Relaxed surfaces of HgSr7Ba8O32 (P1)

Miller indices refer to the conventional cell with roughly a = 8.4 Å, b = 8.4 Å, c = 10.7 Å, alpha = 90.8°, beta = 90.8°, gamma = 77.5°. A slab's termination, or an adsorbate's site, needn't be the most stable one. Unless it was free, the lattice is the bulk crystal's, which may come from another functional.

A (110) slab (16 Ba, 2 Hg, 64 O and 14 Sr atoms), relaxed in r2SCAN with the first 48 atoms held:
96
Lattice="10.7676 0 0 -0.0122 10.6981 0 0 0 27.1915" pbc="T T F"
O 10.674 2.373 11.174
O 5.285 8.005 11.227
O 10.656 8.221 11.197
O 2.561 10.63 11.232
O 5.221 2.243 11.312
O 2.835 5.321 11.422
O 8.646 5.314 11.422
O 8.306 10.664 11.376
Ba 2.538 2.64 11.921
Ba 8.031 8.045 11.943
Sr 0.008 10.667 11.91
Ba 7.955 2.579 12.004
Sr 5.264 5.468 11.987
Ba 2.449 7.97 11.991
Sr 5.082 10.506 11.982
Hg 10.617 5.289 12.101
O 7.672 5.329 12.513
O 5.223 2.992 12.607
O 1.905 5.308 12.553
O 7.478 10.649 12.606
O 10.632 2.461 12.656
O 5.156 7.947 12.707
O 10.625 8.206 12.686
O 2.607 10.661 12.701
O 2.481 2.669 14.511
O 5.195 5.237 14.485
O 7.83 8.008 14.539
O 10.598 10.589 14.488
O 10.542 5.787 14.643
O 5.191 0.261 14.697
O 8.327 2.618 14.68
O 2.963 7.966 14.668
Ba 7.856 0.032 15.244
Sr 0.004 2.44 15.222
Sr 4.993 2.778 15.226
Ba 7.963 5.242 15.277
Ba 2.39 5.383 15.268
Sr 5.375 7.851 15.295
Sr 10.358 8.201 15.31
Ba 2.532 10.576 15.28
O 10.573 4.882 15.827
O 2.034 7.996 15.827
O 7.415 2.628 15.852
O 10.553 0.047 15.976
O 2.547 2.587 15.981
O 5.157 5.369 15.962
O 7.863 8.005 16.012
O 5.207 10.307 16.047
O 7.902 2.723 7.914
O 10.755 5.271 7.907
O 2.562 8.023 7.879
O 5.352 10.602 7.989
O 10.68 0.488 8.096
O 3.132 2.666 8.055
O 8.464 7.989 8.071
O 5.322 5.699 8.235
Ba 2.518 0.091 8.583
Ba 2.686 5.245 8.615
Ba 7.969 5.422 8.598
Ba 8.102 10.607 8.656
Sr 5.506 2.485 8.84
Sr 10.483 2.885 8.826
Sr 0.125 7.812 8.784
Sr 5.098 8.196 8.796
O 2.232 2.691 9.246
O 7.595 8.001 9.286
O 10.715 10.299 9.301
O 7.997 2.704 9.402
O 10.688 5.391 9.408
O 2.645 7.951 9.367
O 5.316 0.003 9.479
O 5.367 4.985 9.548
O 5.181 2.589 17.741
O 10.513 2.829 17.735
O 10.531 7.729 17.721
O 5.088 7.571 17.83
O 2.41 5.249 17.873
O 7.94 5.272 17.904
O 8.522 10.622 17.991
O 2.65 10.651 18.053
Sr 10.55 5.303 18.327
Sr 5.152 0.11 18.424
Sr 5.096 5.096 18.409
Ba 2.304 2.646 18.609
Ba 7.929 2.658 18.589
Ba 2.423 7.898 18.575
Ba 7.798 7.891 18.636
Hg 10.508 10.564 18.56
O 5.091 8.393 19.08
O 7.551 10.657 19.086
O 5.069 2.517 19.229
O 10.501 2.964 19.223
O 10.489 7.638 19.21
O 1.713 10.604 19.178
O 2.713 5.271 19.334
O 7.463 5.262 19.32

A (110) slab (16 Ba, 2 Hg, 64 O and 14 Sr atoms), relaxed in r2SCAN with the first 48 atoms held:
96
Lattice="10.7676 0 0 -0.0122 10.6981 0 0 0 27.2568" pbc="T T F"
O 2.481 2.669 11.237
O 5.195 5.237 11.21
O 10.598 10.589 11.214
O 7.83 8.008 11.265
O 5.191 0.261 11.423
O 8.327 2.618 11.406
O 10.542 5.787 11.369
O 2.963 7.966 11.394
Sr 0.004 2.44 11.948
Ba 7.856 0.032 11.97
Sr 4.993 2.778 11.952
Ba 7.963 5.242 12.003
Ba 2.39 5.383 11.993
Sr 5.375 7.851 12.02
Sr 10.358 8.201 12.036
Ba 2.532 10.576 12.005
O 7.415 2.628 12.578
O 10.573 4.882 12.553
O 2.034 7.996 12.553
O 10.553 0.047 12.702
O 2.547 2.587 12.707
O 5.157 5.369 12.687
O 7.863 8.005 12.737
O 5.207 10.307 12.772
O 5.162 2.624 14.538
O 10.532 2.841 14.507
O 2.438 5.249 14.542
O 10.538 7.691 14.485
O 5.085 7.56 14.622
O 8.183 5.283 14.686
O 2.699 10.639 14.732
O 8.51 10.632 14.732
Sr 10.652 5.287 15.221
Ba 2.402 7.957 15.231
Sr 5.14 0.087 15.297
Ba 2.326 2.589 15.301
Ba 7.907 2.664 15.253
Sr 4.959 5.125 15.292
Ba 7.819 7.897 15.314
Hg 10.481 10.607 15.411
O 7.537 10.647 15.823
O 7.354 5.268 15.917
O 5.088 8.309 15.917
O 1.769 10.626 15.864
O 5.032 2.566 16.017
O 10.501 2.825 15.996
O 2.484 5.281 16.011
O 10.496 7.778 15.966
O 2.601 10.61 7.905
O 10.691 2.434 7.975
O 5.305 7.989 8.033
O 10.676 8.281 7.993
O 5.249 2.229 8.143
O 2.867 5.314 8.112
O 8.69 5.293 8.118
O 8.302 10.661 8.076
Ba 2.569 2.616 8.602
Sr 0.033 0.016 8.736
Ba 7.972 2.553 8.678
Ba 2.431 7.97 8.66
Ba 8.112 8.064 8.651
Hg 10.65 5.23 8.826
Sr 5.252 5.496 8.864
Sr 5.087 10.485 8.853
O 7.698 5.328 9.193
O 1.949 5.285 9.261
O 5.243 2.987 9.434
O 7.538 10.64 9.357
O 2.597 10.654 9.395
O 10.63 2.444 9.469
O 5.132 7.946 9.516
O 10.656 8.287 9.488
O 5.028 10.612 17.742
O 10.45 5.24 17.797
O 5.033 5.639 17.835
O 10.424 0.356 17.94
O 7.743 2.602 17.871
O 2.353 8.021 17.861
O 2.751 2.554 17.999
O 8.153 7.934 17.972
Sr 5.276 2.417 18.442
Sr 10.245 2.837 18.448
Sr 10.654 7.722 18.388
Sr 4.856 8.136 18.397
Ba 2.463 5.182 18.641
Ba 7.649 5.371 18.607
Ba 7.845 10.535 18.611
Ba 2.243 0.011 18.702
O 5.066 4.844 19.105
O 10.433 10.13 19.109
O 1.882 2.621 19.215
O 7.252 7.976 19.162
O 5.006 10.694 19.228
O 10.401 5.353 19.288
O 2.451 7.921 19.347
O 7.825 2.559 19.36

A (1-10) slab (16 Ba, 2 Hg, 64 O and 14 Sr atoms), relaxed in r2SCAN with the first 48 atoms held:
96
Lattice="10.7676 0 0 0.2596 13.1692 0 0 0 24.5924" pbc="T T F"
O 5.481 7.253 10.588
O 0.166 7.391 10.718
Sr 0.264 3.343 10.804
O 0.124 5.91 10.813
Ba 8.215 6.562 10.928
Sr 5.77 9.856 10.867
Ba 8.167 0.04 11.044
O 5.421 0.755 11.001
O 2.806 2.585 10.955
O 7.674 2.715 10.995
O 8.587 3.886 10.98
O 2.741 4.056 11.03
Ba 2.798 6.646 10.988
O 8.258 9.14 11.024
O 2.43 9.325 11.014
O 3.358 10.483 10.979
O 8.226 10.613 11.02
O 5.551 12.444 10.95
Ba 2.845 13.161 10.97
Sr 5.253 3.342 11.142
O 0.024 0.787 11.217
Sr 10.753 9.843 11.216
O 0.253 12.466 11.209
O 5.483 5.961 11.343
O 0.065 2.75 13.249
O 5.603 9.116 13.326
Sr 5.218 0.013 13.505
O 2.697 0.763 13.626
Ba 8.223 3.302 13.607
O 5.455 4.095 13.598
Hg 10.877 6.479 13.639
Ba 2.928 9.884 13.592
O 0.225 10.676 13.601
Sr 0.144 0.085 13.667
O 8.442 0.619 13.66
O 5.417 2.619 13.737
Ba 2.649 3.313 13.748
O 2.165 6.026 13.659
O 7.932 6.067 13.68
O 3.094 7.158 13.667
O 8.906 7.158 13.66
Ba 8.239 9.921 13.745
O 3.003 12.463 13.664
O 7.873 12.558 13.651
Sr 5.523 6.593 13.817
O 10.936 9.189 13.764
O 5.575 10.468 13.972
O 10.801 3.939 14.149
O 10.938 9.175 7.952
O 2.96 0.509 8.311
O 8.759 0.543 8.332
Ba 2.777 3.254 8.292
O 0.148 4.129 8.333
O 2.899 5.855 8.315
O 7.707 5.938 8.337
Sr 5.328 6.585 8.31
O 8.601 7.127 8.301
O 2.841 7.328 8.284
Ba 8.356 9.822 8.297
O 2.251 12.583 8.321
Hg 11 13.105 8.328
O 5.453 2.481 8.352
Ba 8.158 3.348 8.406
Sr 0.3 6.631 8.389
Ba 2.768 9.867 8.411
O 5.605 10.662 8.398
O 8.064 12.606 8.357
O 0.078 2.642 8.474
O 5.59 9.175 8.451
Sr 5.403 0.008 8.591
O 5.419 3.934 8.684
O 10.907 10.4 8.802
O 5.361 0.73 15.948
O 0.028 0.837 16.137
Sr 5.661 3.401 16.09
Sr 0.414 9.972 16.095
O 0.273 12.522 16.095
O 5.455 5.911 16.2
O 0.148 7.246 16.249
O 5.578 7.388 16.195
O 5.591 12.432 16.22
Ba 8.311 13.135 16.208
Ba 2.7 0.101 16.299
O 8.114 2.594 16.333
O 3.244 3.896 16.298
O 8.113 4.075 16.307
Ba 2.722 6.539 16.349
Ba 8.298 6.677 16.339
O 2.88 9.157 16.292
O 7.786 9.334 16.309
Sr 5.345 9.897 16.308
O 8.766 10.455 16.307
O 2.863 10.639 16.34
O 2.271 2.77 16.351
Sr 10.595 3.334 16.473
O 0.12 5.848 16.782
